Relaxed structures: P42/mnm Ti2N(210) on Im-3m W(100)

2 cells of Ti2N(210) on 7 of W(100), with [001] along [001]; the film is strained by +4.5% and +0.2% in the plane and −1.4% along its normal. The learned potential PET-MAD placed the film on the substrate, for up to three pairs of terminations. DFT then relaxed up to 6 Å on each side of the interface, with the rest of the substrate held and the rest of the film rigid, and the same atoms of each slab alone.

The interface (24 N, 48 Ti and 56 W atoms), relaxed in r2SCAN+rVV10:
128
Lattice="3.1589 0 0 0 22.112 0 0 0 38.4" pbc="T T F"
W 1.586 1.579 7.285
W 1.586 4.738 7.285
W 1.586 7.897 7.285
W 1.586 11.056 7.285
W 1.586 14.214 7.285
W 1.586 17.373 7.285
W 1.586 20.532 7.285
W 0.002 0.001 8.68
W 0.002 3.159 8.68
W 0.002 6.318 8.68
W 0.002 9.477 8.68
W 0.002 12.636 8.68
W 0.002 15.795 8.68
W 0.002 18.954 8.68
W 1.58 1.579 10.33
W 1.58 4.738 10.33
W 1.58 7.897 10.33
W 1.58 11.056 10.33
W 1.58 14.215 10.33
W 1.58 17.374 10.33
W 1.58 20.533 10.33
W 0 0 11.874
W 0 3.159 11.874
W 0 6.318 11.874
W 0 9.477 11.874
W 0 12.635 11.874
W 0 15.794 11.874
W 0 18.953 11.874
W 1.584 7.894 13.439
W 1.582 11.059 13.446
W 1.578 1.584 13.467
W 1.56 4.74 13.452
W 1.564 14.227 13.484
W 1.586 17.38 13.521
W 1.604 20.519 13.5
W 0.04 0.011 15.018
W 3.135 3.207 15.02
W 3.136 6.315 14.979
W 0.014 9.469 14.984
W 3.133 12.61 15.002
W 3.143 15.795 15.082
W 0.039 18.944 15.135
W 1.601 7.901 16.533
W 1.561 1.716 16.594
W 1.48 4.778 16.638
W 1.607 10.999 16.589
W 1.501 14.119 16.641
W 1.697 20.598 16.693
W 1.572 17.347 16.78
W 0.094 0.328 18.065
W 3.052 6.439 18.073
W 0.168 9.346 18.134
W 3.105 12.424 18.15
W 2.96 15.473 18.211
W 2.93 3.329 18.295
W 0.247 19.122 18.349
Ti 1.904 10.768 19.849
Ti 2.025 21.229 19.758
Ti 1.085 5.134 19.87
Ti 1.045 16.69 19.941
Ti 1.208 13.661 19.957
Ti 1.146 1.885 20.083
N 0.449 9.3 20.192
Ti 2.211 7.781 20.285
N 0.551 20.019 20.312
Ti 2.24 18.838 20.872
N 2.515 5.804 21.237
N 2.541 16.924 21.349
Ti 2.548 3.793 21.826
Ti 2.573 14.983 21.866
Ti 0.767 9.635 22.115
N 0.983 13.598 22.148
N 0.953 2.443 22.195
Ti 0.753 20.783 22.182
Ti 0.883 6.287 22.48
Ti 2.525 12.235 22.491
Ti 2.491 1.137 22.66
Ti 0.887 17.286 22.675
N 2.413 10.239 23.346
N 2.392 21.315 23.434
Ti 2.445 8.255 24.09
Ti 2.432 19.323 24.09
Ti 0.905 3.116 24.204
Ti 0.911 14.177 24.194
N 0.875 6.897 24.467
N 0.87 17.975 24.539
Ti 0.875 10.723 24.655
Ti 0.854 21.757 24.719
Ti 2.465 5.542 24.952
Ti 2.465 16.598 24.952
N 2.462 3.566 25.575
N 2.462 14.622 25.575
Ti 2.465 1.587 26.192
Ti 2.465 12.643 26.192
Ti 0.884 7.56 26.414
Ti 0.884 18.616 26.414
N 0.886 0.248 26.66
N 0.886 11.304 26.66
Ti 0.883 4.088 26.872
Ti 0.883 15.144 26.872
Ti 2.465 9.942 27.042
Ti 2.465 20.998 27.042
N 2.463 7.98 27.715
N 2.463 19.036 27.715
Ti 0.883 0.78 28.602
Ti 0.883 11.836 28.602
Ti 2.466 6.083 28.668
Ti 2.466 17.139 28.668
N 0.887 4.617 28.836
N 0.887 15.673 28.836
Ti 0.883 8.577 28.972
Ti 0.883 19.633 28.972
Ti 2.465 3.155 29.063
Ti 2.465 14.211 29.063
N 2.46 1.301 29.959
N 2.46 12.357 29.959
Ti 2.461 10.391 30.556
Ti 2.461 21.447 30.556
Ti 0.888 4.742 30.823
Ti 0.888 15.798 30.823
N 2.468 5.821 31.028
N 2.468 16.876 31.028
Ti 0.881 1.839 31.113
Ti 2.46 7.729 31.137
N 0.879 8.983 31.053
Ti 0.881 12.895 31.113
Ti 2.46 18.785 31.137
N 0.879 20.039 31.053

The strained slab of P42/mnm Ti2N(210) alone (24 N and 48 Ti atoms), relaxed in r2SCAN+rVV10:
72
Lattice="3.1589 0 0 0 22.112 0 0 0 25.6" pbc="T T F"
Ti 2.464 10.594 7.16
Ti 2.464 21.65 7.16
Ti 0.885 5.316 7.268
N 0.885 9.28 7.272
Ti 0.885 16.372 7.268
N 0.885 20.336 7.272
Ti 0.885 2.082 7.614
Ti 0.885 13.138 7.614
Ti 2.464 7.882 7.742
Ti 2.464 18.938 7.742
N 2.464 5.861 8.391
N 2.464 16.917 8.391
Ti 2.464 3.888 9.169
Ti 2.464 14.944 9.169
Ti 0.885 9.711 9.342
Ti 0.885 20.767 9.342
N 0.885 2.489 9.555
N 0.885 13.545 9.555
Ti 0.885 6.335 9.755
Ti 0.885 17.39 9.754
Ti 2.464 1.121 9.901
Ti 2.464 12.176 9.901
N 2.465 10.228 10.65
N 2.465 21.284 10.65
Ti 2.464 8.271 11.313
Ti 2.464 19.326 11.313
Ti 0.884 3.111 11.497
Ti 0.884 14.167 11.497
N 0.885 6.912 11.719
N 0.885 17.968 11.719
Ti 0.885 10.696 11.941
Ti 0.885 21.752 11.941
Ti 2.465 5.564 12.194
Ti 2.465 16.62 12.194
N 2.463 3.588 12.816
N 2.463 14.644 12.816
Ti 2.465 1.61 13.433
Ti 2.465 12.666 13.433
Ti 0.885 7.583 13.655
Ti 0.885 18.639 13.655
N 0.886 0.271 13.901
N 0.886 11.327 13.901
Ti 0.883 4.111 14.113
Ti 0.883 15.167 14.113
Ti 2.465 9.964 14.284
Ti 2.465 21.02 14.284
N 2.463 8.003 14.957
N 2.463 19.059 14.957
Ti 0.884 0.802 15.843
Ti 0.884 11.858 15.843
Ti 2.467 6.106 15.909
Ti 2.467 17.162 15.909
N 0.887 4.639 16.078
N 0.887 15.695 16.078
Ti 0.883 8.6 16.214
Ti 0.883 19.656 16.214
Ti 2.466 3.178 16.305
Ti 2.466 14.234 16.305
N 2.461 1.323 17.2
N 2.461 12.38 17.2
Ti 2.462 10.413 17.797
Ti 2.462 21.469 17.797
Ti 0.888 4.765 18.065
Ti 0.888 15.821 18.065
N 2.468 5.843 18.27
N 0.879 9.006 18.295
N 2.468 16.899 18.27
N 0.879 20.062 18.295
Ti 0.882 1.862 18.355
Ti 2.46 7.752 18.378
Ti 0.882 12.918 18.355
Ti 2.46 18.808 18.378

The interface (24 N, 48 Ti and 56 W atoms), relaxed in r2SCAN+rVV10:
128
Lattice="3.1589 0 0 0 22.112 0 0 0 38.4" pbc="T T F"
W 1.586 1.579 7.231
W 1.586 4.738 7.231
W 1.586 7.897 7.231
W 1.586 11.056 7.231
W 1.586 14.214 7.231
W 1.586 17.373 7.231
W 1.586 20.532 7.231
W 0.002 0.001 8.626
W 0.002 3.159 8.626
W 0.002 6.318 8.626
W 0.002 9.477 8.626
W 0.002 12.636 8.626
W 0.002 15.795 8.626
W 0.002 18.954 8.626
W 1.58 1.579 10.277
W 1.58 4.738 10.277
W 1.58 7.897 10.277
W 1.58 11.056 10.277
W 1.58 14.215 10.277
W 1.58 17.374 10.277
W 1.58 20.533 10.277
W 0 0 11.82
W 0 3.159 11.82
W 0 6.318 11.82
W 0 9.477 11.82
W 0 12.635 11.82
W 0 15.794 11.82
W 0 18.953 11.82
W 1.57 1.581 13.417
W 1.566 4.75 13.441
W 1.617 11.028 13.434
W 1.585 14.221 13.372
W 1.557 17.396 13.395
W 1.572 20.535 13.409
W 1.593 7.896 13.47
W 0.066 12.629 14.901
W 3.137 15.862 14.928
W 3.125 3.138 14.974
W 3.15 6.32 15.044
W 3.123 18.958 14.951
W 3.147 22.1 14.969
W 0.07 9.459 15.084
W 1.603 14.353 16.386
W 1.547 1.515 16.592
W 1.52 4.675 16.611
W 1.767 11.121 16.629
W 1.464 17.389 16.6
W 1.569 20.52 16.552
W 1.598 7.895 16.747
W 0.182 12.93 17.863
W 3.069 3.008 18.08
W 3.043 18.987 18.059
W 0.053 21.978 18.128
W 3.004 6.058 18.193
W 0.359 9.719 18.348
W 2.866 15.856 18.261
N 2.581 13.997 19.388
Ti 1.564 1.412 19.852
Ti 1.152 7.306 19.931
Ti 2.228 12.007 19.904
Ti 1.072 17.68 19.887
Ti 1.318 4.253 19.988
N 2.961 2.835 20.194
Ti 2.068 20.431 20.173
N 0.28 21.923 20.226
N 0.699 10.702 20.293
Ti 1.027 14.601 20.403
Ti 2.366 9.508 20.848
N 2.496 18.5 21.206
N 2.639 7.593 21.343
Ti 2.689 5.677 21.943
Ti 2.537 16.577 21.989
Ti 0.827 0.178 22.149
N 1.145 4.274 22.181
Ti 0.847 11.448 22.189
Ti 2.705 2.839 22.295
N 0.956 15.206 22.379
Ti 0.889 19.015 22.489
Ti 0.984 7.951 22.68
Ti 2.521 13.878 22.85
N 2.491 0.833 23.337
N 2.487 11.924 23.488
Ti 2.519 9.953 24.103
Ti 2.508 20.977 24.129
Ti 1.008 4.814 24.222
Ti 0.952 15.893 24.299
N 0.937 19.623 24.495
N 0.949 8.599 24.565
Ti 0.951 1.274 24.764
Ti 0.951 12.33 24.764
Ti 2.532 7.248 24.986
Ti 2.532 18.304 24.986
N 2.529 5.273 25.609
N 2.529 16.328 25.609
Ti 2.532 3.294 26.225
Ti 2.532 14.35 26.225
Ti 0.952 9.267 26.447
Ti 0.952 20.323 26.447
N 0.952 1.971 26.688
N 0.952 13.027 26.688
Ti 0.951 5.754 26.916
Ti 0.951 16.81 26.916
Ti 2.531 0.618 27.115
Ti 2.531 11.674 27.115
N 2.53 9.705 27.73
N 2.53 20.761 27.73
Ti 2.532 7.766 28.524
Ti 2.532 18.822 28.524
Ti 0.95 2.551 28.649
Ti 0.95 13.607 28.649
N 0.952 6.387 28.85
N 0.952 17.443 28.85
Ti 0.95 10.227 29.02
Ti 0.95 21.283 29.02
Ti 2.532 4.988 29.202
Ti 2.532 16.044 29.202
N 2.527 3.058 30.025
N 2.527 14.114 30.025
Ti 2.53 1.012 30.58
Ti 2.53 12.068 30.58
Ti 0.954 6.701 30.834
Ti 0.954 17.757 30.834
N 0.948 10.627 31.084
N 0.948 21.683 31.084
Ti 0.948 3.581 31.172
Ti 2.532 9.335 31.188
Ti 0.948 14.636 31.172
Ti 2.532 20.391 31.188

The strained slab of P42/mnm Ti2N(210) alone (24 N and 48 Ti atoms), relaxed in r2SCAN+rVV10:
72
Lattice="3.1589 0 0 0 22.112 0 0 0 25.6" pbc="T T F"
N 2.543 3.034 6.838
N 2.543 14.09 6.838
Ti 2.543 1.161 7.13
Ti 2.543 12.217 7.13
N 0.964 10.927 7.249
N 0.964 21.983 7.249
Ti 0.964 6.994 7.264
Ti 0.964 18.05 7.264
Ti 0.964 3.914 7.461
Ti 0.964 14.97 7.461
Ti 2.543 9.539 7.752
Ti 2.543 20.595 7.752
N 2.543 7.549 8.396
N 2.543 18.605 8.396
Ti 2.543 5.63 9.227
Ti 2.543 16.686 9.227
Ti 0.964 0.315 9.344
Ti 0.964 11.371 9.344
N 0.964 4.192 9.481
N 0.964 15.248 9.481
Ti 0.964 8.034 9.752
Ti 0.964 19.09 9.752
Ti 2.543 2.814 9.883
Ti 2.543 13.87 9.883
N 2.543 0.861 10.64
N 2.543 11.916 10.64
Ti 2.543 9.959 11.289
Ti 2.543 21.015 11.289
Ti 0.964 4.797 11.467
Ti 0.964 15.853 11.467
N 0.964 8.595 11.711
N 0.964 19.651 11.711
Ti 0.964 1.291 11.948
Ti 0.964 12.347 11.948
Ti 2.545 7.265 12.171
Ti 2.545 18.321 12.171
N 2.542 5.289 12.794
N 2.542 16.345 12.794
Ti 2.545 3.311 13.41
Ti 2.545 14.367 13.41
Ti 0.964 9.284 13.632
Ti 0.964 20.34 13.632
N 0.964 1.988 13.873
N 0.964 13.043 13.873
Ti 0.963 5.771 14.101
Ti 0.963 16.827 14.101
Ti 2.543 0.635 14.299
Ti 2.543 11.691 14.299
N 2.543 9.722 14.915
N 2.543 20.778 14.915
Ti 2.545 7.783 15.709
Ti 2.545 18.839 15.709
Ti 0.963 2.568 15.834
Ti 0.963 13.624 15.834
N 0.965 6.404 16.035
N 0.965 17.46 16.035
Ti 0.962 10.244 16.205
Ti 0.962 21.3 16.205
Ti 2.545 5.005 16.387
Ti 2.545 16.061 16.387
N 2.54 3.075 17.21
N 2.54 14.131 17.21
Ti 2.542 1.028 17.765
Ti 2.542 12.085 17.765
Ti 0.967 6.717 18.019
Ti 0.967 17.773 18.019
N 0.961 10.644 18.269
N 0.961 21.7 18.269
Ti 0.961 3.597 18.357
Ti 2.545 9.352 18.373
Ti 0.961 14.653 18.357
Ti 2.545 20.408 18.373
